Relaxed structures from a DFT study of perovskite CaZrO3; (110) film at +2% biaxial strain

They can include metastable forms, forms that only their symmetry keeps from distorting, and reference structures, such as a clean host or a free molecule. Many lattices were held, and may come from another functional. Learned potentials proposed many of the starting structures, and made any amorphous part.

A crystal, started in the perovskite structure (CaZrO3), relaxed in PBEsol while clamped as a (110) film:
{"group": "Pnma", "cell": {"a": 5.757, "b": 8.141, "c": 5.504}, "sites": [["Ca", "4c", 0.0527, 0.75, 0.5156], ["O", "4c", 0.041, 0.25, 0.8947], ["O", "8d", 0.1993, 0.0579, 0.3043], ["Zr", "4a", 0, 0, 0]]}

A crystal, started in the perovskite structure (CaZrO3), relaxed in r2SCAN+rVV10 while clamped as a (110) film:
{"group": "Pnma", "cell": {"a": 5.769, "b": 8.159, "c": 5.516}, "sites": [["Ca", "4c", 0.0529, 0.75, 0.5152], ["O", "4c", 0.0407, 0.25, 0.8952], ["O", "8d", 0.1988, 0.0573, 0.305], ["Zr", "4a", 0, 0, 0]]}

A crystal, started in the perovskite structure (CaZrO3), relaxed in LDA while clamped as a (110) film:
{"group": "Pnma", "cell": {"a": 5.704, "b": 8.067, "c": 5.45}, "sites": [["Ca", "4c", 0.0547, 0.75, 0.5167], ["O", "4c", 0.0427, 0.25, 0.8917], ["O", "8d", 0.1985, 0.0599, 0.3053], ["Zr", "4a", 0, 0, 0]]}
